Relaxed structures from a DFT study of one impact of a neutral 25 eV Ar atom on initially bare Cu(111), after adding 9.1 Cl per nm²; incident along the normal, aimed at a point 0.1 Å from the middle of the widest gap between the top atoms, on a line that passes 0.09 Å from Cu 0.5 Å below the top and 1.39 Å from Cu 2.5 Å below the top

They can include metastable forms, forms that only their symmetry keeps from distorting, and reference structures, such as a clean host or a free molecule. Many lattices were held, and may come from another functional. Learned potentials proposed many of the starting structures, and made any amorphous part.

A slab after an impact (18 Cl and 180 Cu atoms), relaxed in r2SCAN with the first 36 atoms held:
198
Lattice="13.0813 7.5525 0 -13.0813 7.5525 0 0 0 24.1" pbc="T T F"
Cu 0.727 1.259 2
Cu -1.453 2.518 2
Cu 2.907 2.518 2
Cu -3.634 3.776 2
Cu 0.727 3.776 2
Cu 5.087 3.776 2
Cu -5.814 5.035 2
Cu -1.453 5.035 2
Cu 2.907 5.035 2
Cu 7.267 5.035 2
Cu -7.994 6.294 2
Cu -3.634 6.294 2
Cu 0.727 6.294 2
Cu 5.087 6.294 2
Cu 9.448 6.294 2
Cu -10.174 7.553 2
Cu -5.814 7.553 2
Cu -1.453 7.553 2
Cu 2.907 7.553 2
Cu 7.267 7.553 2
Cu 11.628 7.553 2
Cu -7.994 8.811 2
Cu -3.634 8.811 2
Cu 0.727 8.811 2
Cu 5.087 8.811 2
Cu 9.448 8.811 2
Cu -5.814 10.07 2
Cu -1.453 10.07 2
Cu 2.907 10.07 2
Cu 7.267 10.07 2
Cu -3.634 11.329 2
Cu 0.727 11.329 2
Cu 5.087 11.329 2
Cu -1.453 12.588 2
Cu 2.907 12.588 2
Cu 0.727 13.846 2
Cu -0.728 1.266 4.048
Cu -2.907 2.519 4.05
Cu 1.448 2.516 4.042
Cu 3.631 3.764 4.047
Cu -2.911 5.033 4.043
Cu 5.807 5.026 4.04
Cu -9.446 6.295 4.042
Cu -5.088 6.287 4.043
Cu -0.715 6.295 4.044
Cu 3.633 6.286 4.038
Cu 7.997 6.291 4.04
Cu -11.638 7.552 4.026
Cu -2.9 7.552 4.024
Cu 5.817 7.553 4.023
Cu 10.183 7.554 4.047
Cu -9.444 8.803 4.04
Cu -5.086 8.819 4.041
Cu -0.714 8.804 4.041
Cu 3.635 8.82 4.037
Cu 7.998 8.813 4.04
Cu -2.908 10.073 4.043
Cu 1.453 10.069 4.044
Cu 5.811 10.08 4.043
Cu 3.631 11.339 4.048
Cu 1.444 12.587 4.039
Cu -0.731 13.844 4.047
Cu -5.092 3.77 4.054
Cu -0.732 3.783 4.053
Cu -7.267 5.037 4.056
Cu 1.454 5.033 4.05
Cu -7.257 7.551 4.053
Cu 1.467 7.551 4.052
Cu -7.266 10.067 4.05
Cu -5.092 11.335 4.052
Cu -0.732 11.322 4.05
Cu -2.907 12.587 4.052
Cu -2.175 6.295 6.043
Cu 6.536 6.29 6.041
Cu -4.354 7.552 6.043
Cu 4.362 7.553 6.038
Cu -10.905 8.802 6.047
Cu -2.173 8.807 6.041
Cu 6.538 8.813 6.042
Cu 2.172 13.848 6.047
Cu 0 0.001 6.055
Cu -2.171 1.27 6.086
Cu -0.013 2.541 6.081
Cu -2.196 3.78 6.092
Cu 2.166 3.767 6.085
Cu 6.525 3.777 6.08
Cu -4.375 5.011 6.082
Cu 0.007 5.047 6.091
Cu 4.344 5.008 6.073
Cu 8.724 5.047 6.087
Cu -8.718 5.05 6.09
Cu -6.527 6.282 6.098
Cu 2.192 6.279 6.083
Cu -8.695 7.546 6.079
Cu 0.035 7.548 6.076
Cu 8.746 7.55 6.071
Cu -6.524 8.819 6.086
Cu 2.194 8.823 6.077
Cu -8.718 10.048 6.079
Cu -4.369 10.096 6.08
Cu 0.005 10.054 6.081
Cu 4.349 10.097 6.074
Cu 8.721 10.056 6.085
Cu -2.194 11.326 6.093
Cu 2.164 11.336 6.077
Cu 6.524 11.329 6.091
Cu -0.019 12.566 6.077
Cu -2.172 13.837 6.089
Cu 0.715 1.279 8.071
Cu 2.907 2.51 8.108
Cu -1.452 5.039 8.114
Cu 7.267 5.03 8.104
Cu -3.644 6.27 8.063
Cu 5.073 6.274 8.056
Cu -10.159 7.544 8.07
Cu -5.804 7.549 8.114
Cu -1.423 7.549 8.056
Cu 2.906 7.55 8.104
Cu 7.289 7.55 8.056
Cu 11.632 7.554 8.112
Cu -3.636 8.831 8.059
Cu 5.076 8.83 8.058
Cu -1.453 10.064 8.11
Cu 7.262 10.072 8.11
Cu 2.903 12.588 8.111
Cu 0.708 13.826 8.07
Cu -1.478 2.555 8.182
Cu -3.657 3.736 8.186
Cu 5.066 3.734 8.163
Cu 0.705 3.811 8.19
Cu -5.839 4.997 8.212
Cu 2.886 4.993 8.184
Cu -7.952 6.289 8.196
Cu 0.774 6.29 8.194
Cu 9.489 6.292 8.186
Cu -7.953 8.802 8.166
Cu 0.773 8.811 8.168
Cu 9.486 8.813 8.171
Cu -5.832 10.104 8.173
Cu 2.886 10.106 8.161
Cu 0.702 11.294 8.165
Cu -3.65 11.366 8.205
Cu 5.065 11.367 8.193
Cu -1.48 12.553 8.193
Cu -11.635 7.548 10.038
Cu -2.901 7.548 10.024
Cu 5.815 7.551 10.025
Cu -0.682 1.253 10.101
Cu 1.469 2.476 10.099
Cu -2.92 5.071 10.099
Cu 5.801 5.081 10.084
Cu -9.488 6.297 10.106
Cu -5.046 6.319 10.111
Cu -0.768 6.304 10.102
Cu 3.664 6.322 10.093
Cu 7.955 6.306 10.092
Cu -9.474 8.769 10.093
Cu -5.031 8.801 10.093
Cu -0.757 8.771 10.088
Cu 3.676 8.798 10.086
Cu 7.962 8.775 10.092
Cu -2.896 10.025 10.11
Cu 5.822 10.024 10.103
Cu 1.434 12.627 10.094
Cu -0.703 13.876 10.108
Cu -5.101 3.763 10.296
Cu -0.731 3.785 10.28
Cu 3.632 3.767 10.27
Cu -7.251 7.541 10.268
Cu 1.462 7.543 10.284
Cu 10.184 7.549 10.261
Cu -5.085 11.345 10.293
Cu -0.743 11.323 10.265
Cu 3.635 11.334 10.27
Cu -7.26 10.072 10.446
Cu 1.447 10.064 10.448
Cu -2.912 2.511 10.521
Cu -7.264 5.028 10.528
Cu 1.453 5.032 10.463
Cu -2.909 12.588 10.527
Cl -1.658 1.043 12.069
Cl 0.807 3.215 12.068
Cl -2.271 4.325 12.075
Cl 6.446 4.333 12.058
Cl -5.368 5.386 12.089
Cl 3.334 5.385 12.064
Cl -8.522 6.495 12.08
Cl 0.193 6.495 12.076
Cl 8.917 6.492 12.072
Cl -6.025 8.606 12.053
Cl 2.701 8.604 12.056
Cl -9.162 9.716 12.057
Cl -0.443 9.717 12.053
Cl 8.271 9.703 12.075
Cl -3.553 10.756 12.089
Cl 5.17 10.758 12.081
Cl 2.094 11.874 12.056
Cl -1.012 12.935 12.081
